Relaxed structures: Mo0.25W0.75Te2 on ZrSeS

In the stack, the two sheets are strained by up to about 3% to share a cell.

The stack (Mo4S13Se13Te32W12Zr13), relaxed in r2SCAN+rVV10:
87
Lattice="13.8247 0 0 -6.9123 11.9725 0 0 0 24.1753" pbc="T T F"
Se 2.127 0.614 7.043
Se 12.228 1.534 7.043
Se 8.507 2.457 7.043
Se 4.786 3.375 7.043
Se 1.064 4.299 7.043
Se -2.658 5.219 7.043
Se 7.443 6.139 7.043
Se 3.722 7.062 7.043
Se 0 7.982 7.042
Se -3.721 8.901 7.043
Se 6.381 9.823 7.043
Se 2.656 10.745 7.043
Se -1.064 11.664 7.043
Zr 0 0 8.621
Zr 10.101 0.919 8.619
Zr 6.381 1.841 8.622
Zr 2.658 2.764 8.618
Zr -1.065 3.684 8.618
Zr 9.038 4.604 8.621
Zr 5.316 5.525 8.622
Zr 1.593 6.448 8.621
Zr -2.127 7.369 8.622
Zr 7.976 8.288 8.62
Zr 4.253 9.208 8.621
Zr 0.531 10.13 8.623
Zr -3.189 11.052 8.621
S 7.974 0.308 9.966
S 4.254 1.221 9.961
S 0.536 2.148 9.953
S 10.636 3.075 9.959
S 6.913 3.991 9.967
S 3.193 4.91 9.962
S -0.529 5.836 9.963
S 9.572 6.755 9.966
S 5.845 7.676 9.964
S 2.126 8.596 9.968
S -1.593 9.516 9.969
S -5.323 10.432 9.959
S 4.78 11.364 9.958
Te 3.765 2.17 13.549
Te 7.223 2.161 13.538
Te -1.426 5.158 13.543
Te 2.036 5.161 13.542
Te 5.49 5.162 13.538
Te 8.953 5.158 13.538
Te 3.767 8.147 13.538
Te -3.145 8.151 13.537
Te 0.308 8.151 13.539
Te 7.226 8.153 13.544
Te -1.413 11.15 13.536
Te 2.038 11.143 13.538
Te 5.502 11.145 13.549
Te -4.874 11.152 13.548
Te 0.309 2.162 13.555
Te 10.679 2.16 13.551
Mo 0.311 0.17 15.383
W 3.77 0.168 15.378
Mo 7.224 0.17 15.375
W 10.681 0.162 15.379
W -1.416 3.166 15.382
W 2.034 3.168 15.381
W 5.5 3.168 15.376
W 8.947 3.165 15.376
Mo -3.149 6.157 15.376
W 0.308 6.151 15.376
Mo 3.766 6.156 15.376
W 7.223 6.151 15.375
W 2.043 9.15 15.374
W 5.492 9.15 15.377
W -4.868 9.153 15.377
W -1.421 9.153 15.373
Te 0.31 2.162 17.215
Te 3.767 2.166 17.209
Te 7.223 2.162 17.211
Te 10.678 2.164 17.209
Te -1.422 5.161 17.212
Te 2.041 5.162 17.212
Te 5.491 5.161 17.211
Te 8.953 5.16 17.212
Te -3.145 8.149 17.211
Te 3.766 8.148 17.211
Te 0.31 8.152 17.206
Te 7.223 8.151 17.208
Te -4.876 11.147 17.213
Te -1.414 11.147 17.211
Te 2.035 11.145 17.211
Te 5.498 11.145 17.214
